Relaxed structures: YScPd

In YScPd, one Pd atom in 8 was replaced by Co or Au. All runs used one cell of 24 atoms, in which the atoms and the lattice relaxed.

YScPd (Pnma), relaxed in PBEsol:
{"group": "Pnma", "cell": {"a": 6.873, "b": 4.63, "c": 8.32}, "sites": [["Pd", "4c", 0.244, 0.75, 0.4027], ["Sc", "4c", 0.1409, 0.25, 0.5752], ["Y", "4c", 0.0196, 0.25, 0.1779]]}

YScPd (Pnma), relaxed in HSE06:
{"group": "Pnma", "cell": {"a": 6.949, "b": 4.763, "c": 8.367}, "sites": [["Pd", "4c", 0.2444, 0.75, 0.4028], ["Sc", "4c", 0.1365, 0.25, 0.5766], ["Y", "4c", 0.0243, 0.25, 0.175]]}

YScPd (Pnma), relaxed in HISS:
{"group": "Pnma", "cell": {"a": 6.966, "b": 4.825, "c": 8.301}, "sites": [["Pd", "4c", 0.2441, 0.25, 0.4013], ["Sc", "4c", 0.136, 0.75, 0.5773], ["Y", "4c", 0.0276, 0.75, 0.1742]]}

Co substituting for Pd in YScPd (Pnma), 1 in 8, relaxed in r2SCAN:
24
Lattice="-6.9234 4.6786 0.0161 6.9234 4.6786 -0.0161 0.0195 -4.6786 -8.3759" pbc="T T T"
Sc -2.406 1.17 -7.652
Sc 4.439 1.17 -7.743
Pd 1.78 1.17 -7.592
Pd -5.091 1.17 -7.547
Y -0.116 -1.181 -6.895
Y -0.116 3.52 -6.895
Y -3.566 3.457 -5.632
Y 3.358 3.561 -5.648
Pd 5.255 1.17 -5.016
Co -1.691 1.17 -4.905
Sc 0.843 1.17 -4.862
Sc 0.964 5.848 -4.823
Sc -0.986 -1.089 -3.593
Sc -0.986 3.428 -3.593
Pd -5.249 3.52 -3.358
Pd 1.675 3.498 -3.374
Y -3.277 1.17 -2.751
Y 3.596 1.17 -2.728
Y 0.152 1.17 -1.48
Y 0.133 5.848 -1.516
Pd -1.762 3.502 -0.809
Pd 5.162 3.516 -0.825
Sc -4.4 3.503 -0.629
Sc 2.524 3.515 -0.645

Co substituting for Pd in YScPd (Pnma), 1 in 8, relaxed in PBEsol:
24
Lattice="-6.8511 4.6056 0.0151 6.8511 4.6056 -0.0151 0.0184 -4.6056 -8.2855" pbc="T T T"
Sc 4.404 1.151 -7.67
Sc -2.369 1.151 -7.576
Pd -5.042 1.151 -7.459
Pd 1.757 1.151 -7.499
Y -0.113 -1.161 -6.808
Y -0.113 3.464 -6.808
Y -3.53 3.406 -5.586
Y 3.321 3.502 -5.601
Pd 5.189 1.151 -4.967
Co -1.669 1.151 -4.868
Sc 0.859 1.151 -4.798
Sc 0.962 5.757 -4.761
Sc -0.988 -1.077 -3.562
Sc -0.988 3.38 -3.562
Pd 1.662 3.444 -3.333
Pd -5.189 3.465 -3.318
Y -3.25 1.151 -2.713
Y 3.556 1.151 -2.684
Y 0.146 1.151 -1.473
Y 0.129 5.757 -1.506
Pd -1.739 3.449 -0.807
Pd 5.112 3.459 -0.822
Sc -4.37 3.449 -0.615
Sc 2.481 3.459 -0.63

Co substituting for Pd in YScPd (Pnma), 1 in 8, relaxed in HSE06:
24
Lattice="-6.9233 4.7484 0.0509 6.9233 4.7484 -0.0509 0.0618 -4.7484 -8.3161" pbc="T T T"
Sc 4.476 1.187 -7.711
Sc -2.341 1.187 -7.557
Pd -5.037 1.187 -7.454
Pd 1.807 1.187 -7.535
Y -0.091 -1.228 -6.875
Y -0.091 3.602 -6.875
Y -3.565 3.508 -5.563
Y 3.358 3.614 -5.614
Pd 5.274 1.187 -4.998
Sc 0.807 1.187 -4.859
Co -1.722 1.187 -4.816
Sc 0.979 5.936 -4.793
Sc -0.959 -1.1 -3.555
Sc -0.959 3.474 -3.555
Pd 1.692 3.545 -3.366
Pd -5.231 3.578 -3.315
Y -3.229 1.187 -2.73
Y 3.628 1.187 -2.736
Y 0.196 1.187 -1.457
Y 0.167 5.936 -1.492
Pd 5.172 3.57 -0.861
Pd -1.751 3.553 -0.81
Sc 2.542 3.574 -0.66
Sc -4.382 3.549 -0.609

Co substituting for Pd in YScPd (Pnma), 1 in 8, relaxed in HISS:
24
Lattice="-6.9366 4.8352 0.1083 6.9366 4.8352 -0.1083 0.1315 -4.8352 -8.2049" pbc="T T T"
Sc 4.564 1.209 -7.645
Sc -2.231 1.209 -7.387
Pd 1.892 1.209 -7.408
Pd -4.947 1.209 -7.275
Y -0.047 -1.268 -6.802
Y -0.047 3.686 -6.802
Y 3.374 3.671 -5.569
Y -3.563 3.582 -5.461
Pd 5.323 1.209 -4.971
Sc 0.793 1.209 -4.822
Co -1.731 1.209 -4.723
Sc 1.018 6.044 -4.745
Sc -0.92 -1.116 -3.498
Sc -0.92 3.534 -3.498
Pd 1.714 3.609 -3.344
Pd -5.223 3.643 -3.236
Y -3.179 1.209 -2.67
Y 3.682 1.209 -2.715
Y 0.21 6.044 -1.455
Y 0.237 1.209 -1.431
Pd 5.177 3.633 -0.932
Pd -1.76 3.62 -0.824
Sc 2.55 3.643 -0.679
Sc -4.387 3.61 -0.571

Au substituting for Pd in YScPd (Pnma), 1 in 8, relaxed in r2SCAN:
24
Lattice="-6.9665 4.7127 -0.0008 6.9665 4.7127 0.0008 -0.0009 -4.7127 -8.4098" pbc="T T T"
Sc -2.538 1.178 -7.781
Sc 4.452 1.178 -7.77
Pd -5.196 1.178 -7.6
Pd 1.808 1.178 -7.591
Y -0.144 -1.183 -6.929
Y -0.144 3.54 -6.929
Y 3.334 3.518 -5.691
Y -3.632 3.551 -5.691
Au -1.704 1.178 -5.073
Pd 5.28 1.178 -5.018
Sc 0.998 1.178 -4.839
Sc 0.975 5.891 -4.844
Sc -0.96 -1.19 -3.555
Sc -0.96 3.546 -3.555
Pd -5.274 3.536 -3.384
Pd 1.693 3.533 -3.383
Y -3.361 1.178 -2.696
Y 3.634 1.178 -2.722
Y 0.143 1.178 -1.481
Y 0.142 5.891 -1.468
Pd -1.794 3.535 -0.817
Pd 5.172 3.534 -0.817
Sc -4.449 3.541 -0.642
Sc 2.517 3.528 -0.641

Au substituting for Pd in YScPd (Pnma), 1 in 8, relaxed in PBEsol:
24
Lattice="-6.8834 4.6397 -0.004 6.8834 4.6397 0.004 -0.0048 -4.6397 -8.3373" pbc="T T T"
Sc -2.496 1.16 -7.728
Sc 4.411 1.16 -7.713
Pd -5.141 1.16 -7.533
Pd 1.773 1.16 -7.519
Y -0.137 -1.168 -6.857
Y -0.137 3.488 -6.857
Y -3.587 3.501 -5.659
Y 3.297 3.458 -5.655
Au -1.691 1.16 -5.031
Pd 5.209 1.16 -4.979
Sc 0.998 1.16 -4.787
Sc 0.98 5.8 -4.793
Sc -0.969 -1.177 -3.53
Sc -0.969 3.497 -3.53
Pd -5.207 3.48 -3.352
Pd 1.676 3.479 -3.349
Y -3.329 1.16 -2.663
Y 3.58 1.16 -2.685
Y 0.134 1.16 -1.483
Y 0.135 5.8 -1.467
Pd -1.766 3.48 -0.814
Pd 5.118 3.479 -0.81
Sc -4.412 3.486 -0.629
Sc 2.471 3.474 -0.625

Au substituting for Pd in YScPd (Pnma), 1 in 8, relaxed in HSE06:
24
Lattice="-6.9679 4.773 -0.0035 6.9679 4.773 0.0035 -0.0042 -4.773 -8.3723" pbc="T T T"
Sc -2.559 1.193 -7.748
Sc 4.43 1.193 -7.726
Pd -5.216 1.193 -7.56
Pd 1.8 1.193 -7.556
Y -0.177 -1.196 -6.912
Y -0.177 3.583 -6.912
Y -3.661 3.587 -5.653
Y 3.307 3.573 -5.649
Au -1.71 1.193 -5.061
Pd 5.277 1.193 -4.997
Sc 0.987 1.193 -4.822
Sc 0.961 5.966 -4.822
Sc -0.945 -1.196 -3.54
Sc -0.945 3.583 -3.54
Pd -5.266 3.583 -3.362
Pd 1.702 3.577 -3.359
Y -3.337 1.193 -2.685
Y 3.666 1.193 -2.728
Y 0.168 1.193 -1.464
Y 0.164 5.966 -1.454
Pd -1.791 3.58 -0.821
Pd 5.177 3.58 -0.817
Sc -4.438 3.587 -0.642
Sc 2.53 3.572 -0.639

Au substituting for Pd in YScPd (Pnma), 1 in 8, relaxed in HISS:
24
Lattice="-6.9703 4.8186 -0.0063 6.9703 4.8186 0.0063 -0.0077 -4.8186 -8.3467" pbc="T T T"
Sc -2.571 1.205 -7.723
Sc 4.421 1.205 -7.689
Pd -5.229 1.205 -7.533
Pd 1.797 1.205 -7.529
Y -0.2 -1.205 -6.895
Y -0.2 3.614 -6.895
Y -3.676 3.61 -5.629
Y 3.294 3.617 -5.622
Au -1.706 1.205 -5.055
Pd 5.276 1.205 -4.987
Sc 0.988 1.205 -4.813
Sc 0.953 6.023 -4.81
Sc -0.941 -1.2 -3.529
Sc -0.941 3.61 -3.529
Pd -5.267 3.617 -3.344
Pd 1.703 3.611 -3.338
Y -3.32 1.205 -2.678
Y 3.684 1.205 -2.726
Y 0.182 1.205 -1.457
Y 0.177 6.023 -1.451
Pd -1.792 3.613 -0.826
Pd 5.178 3.614 -0.82
Sc -4.434 3.621 -0.644
Sc 2.536 3.607 -0.638
